Relaxed structures from a DFT study of an O vacancy near the interface of HfO2/SiO2 on Si(001)

They can include metastable forms and reference structures, such as a clean host or a free molecule. Learned potentials proposed many of the starting structures, and made any amorphous part.

A periodic cell (H4Hf33O129Si122), relaxed in r2SCAN:
288
Lattice="10.8885 0 0 0 10.8885 0 1.0762 -0.3654 37.9438" pbc="T T T"
O 2.862 2.731 0.128
O 8.33 8.113 0.175
Si 9.473 9.271 0.235
Si 4.043 3.856 0.266
Si 1.599 1.736 0.408
Si 2.018 7.055 0.352
Si 4.118 9.392 0.405
Si 7.523 1.804 0.548
Si 7.211 6.973 0.478
Si 9.198 3.587 0.589
Si 0.259 8.158 1.523
Si 2.843 0.058 1.604
Si 5.691 2.791 1.639
Si 8.504 0.028 1.695
Si 3.046 5.472 1.701
Si 5.651 8.204 1.732
Si 0.117 2.776 1.845
Si 8.325 5.393 1.784
Si 4.291 1.388 2.967
Si 9.805 6.806 2.985
Si 1.547 9.539 2.991
Si 7.056 9.584 3.035
Si 1.582 4.17 3.061
Si 4.361 6.812 3.119
Si 9.801 1.304 3.184
Si 6.945 4.113 3.151
Si 5.655 0.042 4.377
Si 8.371 2.719 4.438
Si 2.954 2.754 4.371
Si 0.239 5.506 4.433
Si 2.936 8.202 4.382
Si 8.429 8.182 4.362
Si 0.28 -0.037 4.489
Si 5.669 5.481 4.53
Si 1.633 1.389 5.788
Si 7.005 1.377 5.785
Si 4.276 4.095 5.804
Si 9.76 4.108 5.773
Si 1.593 6.86 5.784
Si 7.086 6.853 5.803
Si 9.761 9.513 5.796
Si 4.312 9.558 5.761
Si 8.391 0.014 7.12
Si 5.665 2.748 7.147
Si 0.245 2.75 7.136
Si 2.938 5.49 7.141
Si 5.695 8.212 7.141
Si 2.984 0.038 7.163
Si 8.425 5.47 7.168
Si 0.236 8.178 7.169
Si 4.345 1.399 8.541
Si 9.749 1.382 8.482
Si 1.592 4.137 8.508
Si 7.032 4.103 8.506
Si 4.329 6.829 8.498
Si 1.605 9.549 8.506
Si 7.06 9.568 8.519
Si 9.777 6.827 8.551
Si 11.095 0.005 9.838
Si 5.733 0.052 9.892
Si 8.387 2.732 9.864
Si 2.987 2.809 9.859
Si 5.684 5.469 9.874
Si 11.132 5.468 9.911
Si 2.993 8.206 9.865
Si 8.404 8.2 9.898
Si 1.591 1.406 11.098
Si 9.716 4.104 11.226
Si 1.635 6.85 11.236
Si 7.027 6.833 11.245
Si 4.394 9.557 11.22
Si 7.071 1.394 11.312
Si 4.358 4.132 11.296
Si 9.748 9.567 11.283
Si 3.01 0.118 12.42
Si 11.094 2.68 12.473
Si 3.013 5.546 12.634
Si 8.366 5.476 12.614
Si 11.164 8.211 12.593
Si 8.383 0.001 12.721
Si 5.726 2.769 12.694
Si 5.726 8.201 12.658
Si 1.577 4.066 13.736
Si 1.713 9.652 13.775
Si 9.791 6.836 13.929
Si 4.326 1.344 13.951
Si 9.818 1.362 13.993
Si 7.037 4.157 14.11
Si 4.309 6.939 14.093
Si 7.059 9.515 14.167
Si 2.696 2.571 15.105
Si 10.983 5.208 15.092
Si 0.626 0.244 15.205
Si 3.338 8.806 15.228
Si 8.752 3.001 15.275
Si 5.151 10.432 15.255
Si 5.901 5.831 15.421
Si 8.329 7.889 15.453
O 1.634 1.452 15.662
O 9.888 4.12 15.716
O 7.151 6.818 15.781
H 0.9 5.843 16.158
O 3.166 3.413 16.42
O 8.197 2.272 16.637
O 11.28 10.301 16.605
H 5.419 -0.024 16.657
O 2.562 8.68 16.7
O 5.213 5.606 16.884
O 9.05 8.139 16.918
Si 1.379 9.412 17.554
Si 2.74 3.465 17.983
O 6.638 3.808 18.006
O 10.171 5.963 17.998
Si 7.95 2.883 18.125
O 1.213 4.046 18.136
Si 9.901 7.549 18.175
Si 5.429 4.852 18.302
O 11.323 8.314 18.271
O 9.391 3.518 18.536
O 2.853 1.962 18.562
O 3.941 4.3 18.696
Si 10.645 4.562 18.689
O 2.098 10.319 18.688
O 7.48 1.742 19.173
Si 2.222 0.827 19.502
O 5.971 5.732 19.55
O 6.768 10.097 19.541
O 9.079 7.788 19.573
O 0.73 1.371 19.864
Si 7.698 0.449 20.074
O 9.302 0.253 20.188
O 10.803 4.814 20.265
O 3.089 0.604 20.847
Si 10.499 1.033 20.947
O 7.829 4.253 20.993
Si 6.456 5.195 21.065
Si 8.997 7.906 21.173
Hf 5.901 9.434 21.186
O 5.253 4.069 21.464
O 7.139 0.423 21.634
O 3.269 5.808 21.604
O 4.326 8.26 21.74
O 7.441 8.298 21.721
O 10.034 2.355 21.823
Hf 9.658 4.417 21.766
O 1.63 7.883 21.898
O 9.961 8.916 21.888
O 9.158 6.491 21.983
O 11.102 0.224 22.21
O 2.808 3.166 22.175
Si 3.858 4.394 22.166
Si 3.071 7.289 22.211
O 5.026 10.563 22.647
Hf 3.192 1.029 22.792
O 11.231 4.798 23.124
Hf 11.533 9.201 23.058
Hf 7.406 6.557 23.246
O 2.543 9.969 23.316
Hf 6.531 0.848 23.608
O 1.558 1.787 23.699
O 4.909 2.052 23.658
O 3.756 4.664 23.826
Hf 10.423 1.516 23.86
O 8.328 1.971 23.896
O 8.794 4.802 23.902
O 6.398 4.942 23.875
O 3.28 7.296 23.912
O 5.801 7.558 24.027
Hf 1.795 3.818 24.125
Hf 4.359 9.201 24.133
O 11.424 7.785 24.551
Hf 10.335 6.004 24.674
O 8.672 7.401 24.723
O 10.584 10.606 24.672
O 6.253 10.114 24.798
Hf 7.475 3.581 25.004
Hf 4.975 5.906 24.991
O 3.731 0.33 25.078
O 10.933 3.019 25.207
O 1.298 5.463 25.439
O 6.57 1.628 25.579
Hf 4.496 2.215 25.77
O 2.664 2.999 25.865
Hf 2.071 7.296 25.95
O 5.542 3.997 25.967
O 3.656 8.75 26.002
O 6.633 6.258 26.333
O 3.666 6.021 26.468
O 8.559 9.745 26.489
O 9.717 5.965 26.565
Hf 8.25 7.542 26.711
Hf 10.474 10.417 26.739
Hf 6.789 10.628 26.745
O 1.413 0.76 26.82
O 1.216 9.101 26.809
O 7.947 3.73 26.903
Hf 2.971 10.454 26.892
O 9.875 1.438 27.019
Hf 0.88 2.702 27.115
O 4.649 0.865 27.37
O 6.414 8.816 27.525
Hf 6.454 4.884 27.895
O 1.864 6.886 28.021
O 9.919 7.909 27.98
O 7.235 1.077 28.2
O 10.343 3.893 28.173
O 2.19 3.774 28.284
Hf 8.833 2.473 28.371
O 4.85 3.623 28.458
Hf 3.303 5.468 28.465
O 7.973 6.137 28.538
Hf 9.903 5.839 28.719
O 5.156 6.367 28.818
O 2.721 9.688 28.83
O 10.573 10.315 28.831
Hf 11.657 8.492 28.935
Hf 5.553 1.832 29.212
O 0.887 1.846 29.327
O 7.252 3.433 29.397
Hf 5.713 8.312 29.365
O 5.35 10.461 29.667
O 3.676 1.476 29.897
O 11.013 6.926 30.085
Hf 2.317 2.958 30.171
O 9.243 1.858 30.261
O 2.838 5.109 30.35
O 7.329 8.2 30.347
Hf 3.531 10.33 30.504
Hf 10.858 0.467 30.557
O 9.501 4.636 30.721
O 0.893 9.343 30.847
O 4.346 8.442 30.862
O 5.818 2.465 31.237
Hf 7.891 3.223 31.386
O 1.892 0.833 31.599
O 1.024 3.665 31.636
Si 10.544 4.482 31.937
Si 7.672 8.391 31.915
O 3.479 3.38 32.035
O 7.038 4.907 32.068
Hf 11.129 7.851 32.11
O 2.359 7.195 32.242
O 9.136 7.83 32.169
O 9.848 0.063 32.253
O 7.427 9.936 32.306
Hf 2.478 5.169 32.444
Si 4.791 2.582 32.503
O 7.788 1.689 32.621
O 11.202 5.798 32.592
O 6.466 7.573 32.735
O 3.172 9.822 32.681
Si 8.382 0.226 32.912
O 4.205 1.111 32.886
O 4.692 5.928 32.932
Hf 4.023 7.936 32.937
Si 2.699 0.458 32.985
O 9.734 3.578 33.053
Si 6.343 5.922 33.083
O 5.407 3.299 33.833
O 11.165 8.699 33.902
O 1.89 0.759 34.315
O 2.403 5.192 34.407
O 8.243 0.053 34.538
O 7.158 5.829 34.496
Si 9.958 3.429 34.714
O 3.384 7.612 34.795
O 11.483 2.871 35.061
O 8.762 2.503 35.243
O 9.231 7.46 35.224
O 3.461 2.527 35.321
O 9.611 4.905 35.265
Si 10.729 8.129 35.341
Si 1.93 1.943 35.438
Si 5.089 2.783 35.364
Si 2.414 6.448 35.426
Si 7.791 1.232 35.549
O 6.177 1.556 35.51
Si 8.46 6.053 35.46
O 11.795 6.971 35.716
O 5.427 3.798 36.599
O 10.793 9.22 36.577
O 1.849 1.264 36.909
O 2.858 5.896 36.892
O 7.852 5.994 36.967
O 8.145 0.783 37.052
H 5.846 9.602 37.141
H 10.761 3.65 37.206
O 4.117 7.889 37.862

A periodic cell (H4Hf33O129Si122, charge +1, net moment 1 μB), relaxed in r2SCAN:
288
Lattice="10.8885 0 0 0 10.8885 0 1.0762 -0.3654 37.9438" pbc="T T T"
O 2.859 2.739 0.153
O 8.331 8.119 0.199
Si 9.474 9.274 0.221
Si 4.043 3.86 0.253
Si 2.021 7.055 0.334
Si 1.596 1.739 0.399
Si 4.123 9.398 0.393
Si 7.526 1.807 0.532
Si 7.212 6.973 0.467
Si 9.203 3.592 0.577
Si 0.263 8.16 1.523
Si 2.846 0.062 1.602
Si 5.695 2.794 1.638
Si 8.505 0.033 1.693
Si 3.047 5.476 1.702
Si 5.653 8.207 1.73
Si 0.115 2.78 1.847
Si 8.33 5.393 1.783
Si 4.294 1.392 2.959
Si 9.808 6.809 2.976
Si 1.549 9.543 2.983
Si 7.059 9.587 3.026
Si 6.947 4.116 3.146
Si 1.584 4.172 3.053
Si 4.361 6.817 3.111
Si 9.799 1.308 3.181
Si 5.658 0.046 4.377
Si 8.372 2.724 4.443
Si 2.956 2.756 4.373
Si 0.239 5.508 4.434
Si 2.936 8.207 4.385
Si 8.432 8.184 4.363
Si 0.281 -0.035 4.489
Si 5.668 5.484 4.53
Si 1.633 1.391 5.784
Si 7.006 1.379 5.783
Si 4.279 4.099 5.801
Si 9.762 4.112 5.771
Si 1.594 6.861 5.779
Si 7.086 6.855 5.798
Si 9.763 9.515 5.793
Si 4.315 9.563 5.757
Si 8.393 0.016 7.124
Si 0.247 2.752 7.141
Si 2.94 5.492 7.146
Si 5.696 8.215 7.144
Si 2.985 0.041 7.167
Si 5.666 2.75 7.152
Si 8.424 5.473 7.171
Si 0.236 8.18 7.173
Si 4.345 1.401 8.54
Si 9.75 1.384 8.482
Si 1.593 4.139 8.508
Si 7.034 4.106 8.506
Si 4.331 6.832 8.496
Si 1.606 9.552 8.504
Si 7.06 9.569 8.518
Si 9.777 6.831 8.55
Si 11.095 0.007 9.844
Si 5.733 0.053 9.898
Si 8.387 2.734 9.872
Si 2.987 2.811 9.866
Si 5.685 5.472 9.881
Si 11.133 5.47 9.916
Si 2.994 8.208 9.871
Si 8.404 8.201 9.905
Si 1.592 1.406 11.1
Si 9.717 4.108 11.227
Si 7.028 6.835 11.248
Si 1.635 6.852 11.236
Si 4.396 9.556 11.222
Si 7.07 1.395 11.315
Si 4.359 4.133 11.299
Si 9.748 9.57 11.285
Si 3.011 0.12 12.431
Si 11.094 2.681 12.484
Si 3.013 5.548 12.641
Si 8.367 5.477 12.626
Si 11.163 8.212 12.599
Si 8.382 0.001 12.729
Si 5.726 2.771 12.703
Si 5.728 8.203 12.67
Si 1.577 4.071 13.738
Si 1.714 9.649 13.776
Si 9.793 6.838 13.933
Si 4.327 1.345 13.958
Si 9.817 1.362 13.995
Si 7.037 4.158 14.113
Si 4.306 6.942 14.096
Si 7.059 9.517 14.174
Si 2.694 2.578 15.117
Si 10.987 5.211 15.105
Si 0.625 0.241 15.215
Si 3.336 8.809 15.242
Si 8.751 2.999 15.29
Si 5.154 10.438 15.268
Si 5.897 5.831 15.435
Si 8.334 7.89 15.466
O 1.63 1.454 15.653
O 9.89 4.119 15.707
O 7.151 6.817 15.767
H 0.908 5.846 16.166
O 3.161 3.42 16.423
O 8.192 2.27 16.64
O 11.28 10.294 16.604
H 5.429 -0.018 16.667
O 2.558 8.677 16.703
O 5.209 5.612 16.89
O 9.051 8.137 16.922
Si 1.378 9.41 17.568
Si 2.735 3.466 17.994
O 6.633 3.808 17.992
O 10.171 5.959 17.988
Si 7.943 2.883 18.135
O 1.208 4.046 18.131
Si 9.899 7.543 18.187
Si 5.428 4.852 18.312
O 11.321 8.309 18.271
O 9.388 3.519 18.524
O 2.85 1.958 18.553
O 3.938 4.302 18.696
Si 10.642 4.562 18.696
O 2.098 10.323 18.686
O 7.47 1.741 19.172
Si 2.223 0.83 19.509
O 5.975 5.733 19.55
O 6.766 10.097 19.538
O 9.073 7.779 19.575
O 0.73 1.373 19.861
Si 7.695 0.447 20.077
O 9.301 0.26 20.176
O 10.799 4.817 20.266
O 3.095 0.604 20.845
Si 10.497 1.034 20.946
O 7.831 4.249 20.98
Si 6.46 5.192 21.07
Si 8.994 7.905 21.178
Hf 5.898 9.432 21.187
O 5.254 4.069 21.459
O 7.141 0.422 21.635
O 3.27 5.805 21.6
O 4.326 8.256 21.73
O 7.439 8.297 21.722
O 10.032 2.356 21.819
Hf 9.654 4.416 21.774
O 1.63 7.883 21.891
O 9.963 8.919 21.877
O 9.157 6.491 21.985
O 11.101 0.224 22.206
O 2.81 3.164 22.171
Si 3.859 4.392 22.165
Si 3.071 7.287 22.207
O 5.027 10.56 22.646
Hf 3.192 1.029 22.797
O 11.232 4.799 23.121
Hf 11.534 9.199 23.054
Hf 7.404 6.559 23.251
O 2.542 9.967 23.311
Hf 6.531 0.846 23.61
O 1.557 1.787 23.696
O 4.909 2.051 23.657
O 3.757 4.663 23.824
Hf 10.422 1.515 23.859
O 8.328 1.97 23.895
O 8.794 4.799 23.896
O 6.398 4.942 23.875
O 3.278 7.296 23.907
O 5.798 7.557 24.025
Hf 1.795 3.818 24.122
Hf 4.357 9.2 24.134
O 11.422 7.782 24.546
Hf 10.334 6.002 24.673
O 8.671 7.399 24.721
O 10.585 10.604 24.668
O 6.25 10.112 24.799
Hf 7.474 3.579 25.005
Hf 4.973 5.904 24.99
O 3.727 0.33 25.074
O 10.931 3.02 25.204
O 1.297 5.461 25.437
O 6.569 1.627 25.579
Hf 4.495 2.215 25.77
O 2.663 2.999 25.863
Hf 2.069 7.295 25.947
O 5.541 3.996 25.966
O 3.654 8.749 26
O 6.631 6.255 26.332
O 3.664 6.02 26.467
O 8.558 9.743 26.486
O 9.715 5.961 26.563
Hf 8.248 7.54 26.71
Hf 10.472 10.416 26.735
Hf 6.789 10.624 26.744
O 1.411 0.761 26.82
O 1.213 9.099 26.805
O 7.946 3.727 26.903
Hf 2.968 10.454 26.888
O 9.873 1.437 27.015
Hf 0.877 2.702 27.11
O 4.645 0.864 27.368
O 6.418 8.81 27.524
Hf 6.451 4.882 27.893
O 1.857 6.881 28.018
O 9.916 7.905 27.979
O 7.233 1.074 28.199
O 10.341 3.889 28.174
O 2.188 3.771 28.283
Hf 8.83 2.47 28.368
O 4.847 3.619 28.458
Hf 3.299 5.467 28.461
O 7.972 6.133 28.538
Hf 9.901 5.837 28.714
O 5.152 6.364 28.817
O 2.718 9.682 28.825
O 10.571 10.313 28.829
Hf 11.655 8.491 28.93
Hf 5.55 1.828 29.206
O 0.885 1.843 29.329
O 7.248 3.429 29.396
Hf 5.714 8.308 29.362
O 5.345 10.452 29.661
O 3.675 1.471 29.901
O 11.008 6.926 30.087
Hf 2.317 2.954 30.166
O 9.238 1.853 30.262
O 2.834 5.11 30.349
O 7.329 8.198 30.348
Hf 3.526 10.323 30.497
Hf 10.855 0.465 30.552
O 9.498 4.63 30.725
O 0.897 9.342 30.843
O 4.346 8.436 30.863
O 5.82 2.456 31.237
Hf 7.889 3.218 31.38
O 1.891 0.83 31.602
O 1.026 3.663 31.636
Si 10.545 4.479 31.936
Si 7.671 8.392 31.915
O 3.481 3.38 32.032
O 7.04 4.902 32.071
Hf 11.126 7.847 32.096
O 2.357 7.194 32.243
O 9.134 7.832 32.178
O 9.849 0.058 32.254
O 7.423 9.937 32.308
Hf 2.478 5.168 32.434
Si 4.791 2.58 32.498
O 7.792 1.693 32.633
O 11.201 5.796 32.592
O 6.466 7.571 32.736
O 3.177 9.821 32.683
Si 8.383 0.225 32.908
O 4.204 1.115 32.903
O 4.692 5.926 32.934
Hf 4.025 7.935 32.927
Si 2.701 0.455 32.983
O 9.741 3.575 33.059
Si 6.343 5.921 33.078
O 5.406 3.3 33.831
O 11.174 8.692 33.9
O 1.893 0.757 34.318
O 2.399 5.187 34.405
O 8.246 0.049 34.539
O 7.158 5.828 34.497
Si 9.961 3.429 34.711
O 3.388 7.611 34.798
O 11.484 2.872 35.074
O 9.235 7.458 35.236
O 3.464 2.526 35.339
O 8.771 2.502 35.258
O 9.614 4.902 35.274
Si 10.736 8.124 35.331
Si 1.932 1.943 35.431
Si 5.091 2.782 35.354
Si 8.462 6.05 35.45
Si 2.417 6.446 35.413
Si 7.794 1.231 35.539
O 6.18 1.56 35.518
O 11.802 6.974 35.734
O 5.426 3.797 36.597
O 10.792 9.221 36.573
O 1.848 1.266 36.911
O 2.865 5.892 36.886
O 7.855 5.994 36.965
O 8.141 0.778 37.051
H 5.85 9.608 37.131
H 10.783 3.668 37.206
O 4.12 7.893 37.868

A periodic cell (H4Hf33O129Si122, charge +2), relaxed in r2SCAN:
288
Lattice="10.8885 0 0 0 10.8885 0 1.0762 -0.3654 37.9438" pbc="T T T"
O 2.841 2.732 0.097
O 8.308 8.111 0.156
Si 9.456 9.263 0.244
Si 4.026 3.85 0.26
Si 1.586 1.73 0.395
Si 2 7.049 0.362
Si 4.093 9.386 0.398
Si 7.509 1.797 0.542
Si 7.199 6.965 0.477
Si 9.177 3.582 0.579
Si 0.238 8.151 1.53
Si 2.822 0.055 1.599
Si 5.67 2.782 1.629
Si 8.481 0.023 1.696
Si 3.029 5.465 1.703
Si 5.628 8.197 1.722
Si 0.097 2.771 1.831
Si 8.309 5.388 1.782
Si 4.265 1.388 2.963
Si 9.779 6.804 2.989
Si 1.522 9.542 2.99
Si 7.027 9.582 3.031
Si 6.92 4.111 3.142
Si 1.554 4.168 3.057
Si 4.338 6.813 3.118
Si 9.776 1.308 3.182
Si 5.626 0.043 4.374
Si 8.342 2.724 4.435
Si 2.926 2.754 4.368
Si 0.213 5.506 4.434
Si 2.909 8.205 4.38
Si 8.401 8.183 4.361
Si 0.252 -0.034 4.488
Si 5.645 5.48 4.527
Si 1.603 1.394 5.788
Si 6.97 1.385 5.783
Si 4.247 4.1 5.8
Si 9.726 4.115 5.774
Si 1.562 6.867 5.783
Si 7.055 6.858 5.802
Si 9.728 9.519 5.795
Si 4.28 9.566 5.761
Si 8.358 0.026 7.114
Si 0.212 2.757 7.133
Si 2.909 5.498 7.135
Si 5.662 8.219 7.137
Si 2.95 0.045 7.167
Si 5.625 2.752 7.152
Si 8.392 5.481 7.172
Si 0.203 8.187 7.172
Si 9.714 1.391 8.48
Si 1.558 4.148 8.499
Si 6.993 4.114 8.506
Si 4.291 6.843 8.493
Si 1.566 9.562 8.513
Si 7.022 9.584 8.511
Si 4.298 1.409 8.554
Si 9.741 6.843 8.559
Si 11.055 0.021 9.848
Si 5.694 0.057 9.895
Si 8.35 2.743 9.858
Si 2.925 2.819 9.872
Si 5.64 5.484 9.87
Si 11.108 5.48 9.906
Si 2.956 8.217 9.868
Si 8.368 8.234 9.897
Si 1.523 1.425 11.136
Si 9.693 4.112 11.209
Si 1.596 6.867 11.244
Si 6.979 6.869 11.223
Si 4.347 9.571 11.23
Si 7.036 1.403 11.306
Si 4.299 4.153 11.289
Si 9.709 9.597 11.302
Si 2.963 0.135 12.434
Si 11.009 2.69 12.53
Si 8.361 5.527 12.546
Si 11.129 8.235 12.601
Si 8.343 0.034 12.749
Si 5.67 2.777 12.655
Si 2.959 5.556 12.652
Si 5.681 8.213 12.668
Si 1.511 4.084 13.764
Si 1.661 9.679 13.802
Si 9.75 6.857 13.926
Si 4.29 1.368 13.952
Si 7.018 4.205 13.975
Si 9.717 1.397 14.11
Si 4.253 6.958 14.115
Si 7.014 9.536 14.169
Si 2.651 2.581 15.098
Si 10.914 5.229 15.118
Si 0.578 0.27 15.246
Si 3.306 8.845 15.247
Si 8.615 3.123 15.309
Si 5.935 5.833 15.304
Si 5.118 10.462 15.262
Si 8.292 7.918 15.445
O 1.603 1.469 15.704
O 9.795 4.175 15.796
O 7.109 6.847 15.813
H 0.826 5.874 16.186
O 3.126 3.415 16.438
H 5.383 0.002 16.67
O 7.788 2.669 16.712
O 2.565 8.726 16.747
O 11.257 10.335 16.663
O 5.401 5.325 16.803
O 9.027 8.157 16.921
Si 1.374 9.449 17.588
Si 2.628 3.465 17.963
O 10.11 5.971 18.023
O 1.086 3.979 18.105
Si 9.894 7.577 18.159
Si 7.859 2.906 18.282
Si 5.202 4.992 18.31
O 11.323 8.319 18.284
O 2.889 2.027 18.645
O 9.284 3.549 18.661
O 3.729 4.477 18.669
Si 10.583 4.58 18.7
O 2.078 10.361 18.739
O 6.478 3.837 18.81
O 7.47 1.661 19.217
Si 2.254 0.858 19.558
O 5.75 5.885 19.595
O 9.092 7.795 19.582
O 6.843 10.01 19.576
O 0.774 1.441 19.926
Si 7.757 0.362 20.116
O 9.365 0.268 20.176
O 10.815 4.84 20.271
Si 6.402 4.595 20.413
O 3.128 0.617 20.896
Si 10.526 1.07 20.973
O 7.819 4.519 21.068
Si 9.031 7.895 21.172
Hf 5.923 9.389 21.213
O 5.242 3.976 21.342
O 3.338 5.81 21.558
O 4.344 8.235 21.646
O 7.211 0.34 21.675
O 7.419 8.112 21.7
O 10.022 2.397 21.828
Hf 9.784 4.465 21.841
O 1.645 7.881 21.904
O 9.918 8.944 21.933
O 9.232 6.507 22.023
Si 3.875 4.389 22.133
O 11.093 0.247 22.239
O 2.84 3.16 22.175
Si 3.099 7.294 22.18
O 5.066 10.537 22.662
Hf 3.261 1.039 22.854
O 11.304 4.795 23.13
Hf 0.664 9.216 23.067
Hf 7.591 6.685 23.394
O 2.57 9.965 23.35
O 4.992 2.065 23.643
Hf 6.555 0.838 23.653
O 1.587 1.782 23.703
O 6.458 5.067 23.656
O 3.822 4.68 23.767
Hf 10.455 1.525 23.904
O 8.343 2.004 23.881
O 8.86 4.856 23.946
O 3.35 7.302 23.876
O 5.868 7.631 23.997
Hf 1.89 3.784 24.16
Hf 4.396 9.227 24.17
O 11.473 7.764 24.543
O 10.615 10.602 24.675
Hf 10.431 5.974 24.76
O 8.751 7.433 24.783
O 6.285 10.095 24.832
Hf 7.475 3.617 24.912
Hf 5.023 5.938 24.908
O 3.789 0.367 25.106
O 11.002 3.054 25.214
O 1.395 5.452 25.448
O 6.608 1.61 25.617
O 5.599 4.045 25.766
O 2.752 2.985 25.857
Hf 2.127 7.313 25.938
Hf 4.613 2.225 26.006
O 3.694 8.737 26.013
O 6.726 6.207 26.224
O 3.743 6.037 26.435
O 8.606 9.701 26.516
O 9.817 5.985 26.62
O 1.466 0.76 26.816
O 7.998 3.699 26.809
Hf 8.285 7.541 26.817
O 1.222 9.082 26.808
Hf 10.499 10.428 26.754
Hf 6.795 10.566 26.783
Hf 2.997 10.426 26.909
O 9.933 1.455 26.979
Hf 0.942 2.694 27.141
O 4.787 0.596 27.397
O 6.486 8.712 27.554
Hf 6.491 4.794 27.779
O 5.058 3.167 27.995
O 1.89 6.909 28.002
O 9.89 7.887 28.098
O 7.361 0.983 28.214
O 10.398 3.891 28.174
Hf 8.873 2.464 28.35
O 2.324 3.742 28.267
Hf 3.254 5.521 28.447
O 7.966 6.086 28.484
Hf 9.913 5.807 28.794
O 5.185 6.203 28.773
O 2.733 9.669 28.841
O 10.602 10.322 28.825
Hf 11.659 8.491 28.968
Hf 5.667 1.655 29.244
O 0.937 1.846 29.29
O 7.273 3.416 29.348
Hf 5.743 8.181 29.383
O 5.44 10.38 29.716
O 3.737 1.43 29.843
O 11.103 6.872 30.089
O 9.296 1.881 30.233
Hf 2.374 2.916 30.182
O 2.94 5.051 30.331
O 7.344 8.08 30.367
Hf 3.592 10.286 30.504
Hf 10.892 0.471 30.564
O 9.519 4.656 30.703
O 4.346 8.358 30.815
O 11.755 9.329 30.858
O 5.822 2.491 31.196
Hf 7.908 3.226 31.374
O 1.941 0.822 31.56
O 1.04 3.663 31.584
Si 10.564 4.469 31.924
Si 7.699 8.34 31.93
O 7.056 4.903 32.048
O 3.477 3.326 32.05
Hf 11.158 7.827 32.15
O 9.868 0.083 32.236
O 2.382 7.166 32.24
O 9.165 7.776 32.162
O 7.474 9.899 32.254
O 7.774 1.657 32.547
Si 4.819 2.56 32.496
Hf 2.504 5.142 32.455
O 11.227 5.769 32.601
O 3.201 9.793 32.636
O 4.26 1.063 32.832
O 6.478 7.553 32.757
Si 8.389 0.21 32.887
O 4.706 5.899 32.919
Si 2.742 0.437 32.961
O 9.735 3.552 33.009
Hf 4.044 7.902 32.959
Si 6.358 5.892 33.091
O 5.431 3.28 33.817
O 11.167 8.7 33.908
O 1.921 0.736 34.278
O 2.428 5.172 34.401
O 8.227 0.041 34.503
O 7.169 5.789 34.493
Si 9.964 3.403 34.689
O 3.395 7.583 34.787
O 11.492 2.842 35.007
O 8.758 2.478 35.187
O 9.624 4.882 35.226
O 9.236 7.436 35.204
O 3.47 2.507 35.274
Si 1.941 1.921 35.413
Si 5.096 2.77 35.36
Si 2.417 6.423 35.436
Si 10.727 8.117 35.351
Si 7.79 1.214 35.536
O 6.178 1.539 35.491
Si 8.473 6.026 35.46
O 11.796 6.95 35.681
O 5.423 3.788 36.586
O 10.796 9.202 36.579
O 1.85 1.25 36.879
O 2.848 5.88 36.897
O 8.158 0.775 37.031
O 7.868 5.964 36.959
H 5.817 9.597 37.131
H 10.73 3.633 37.184
O 4.088 7.886 37.85
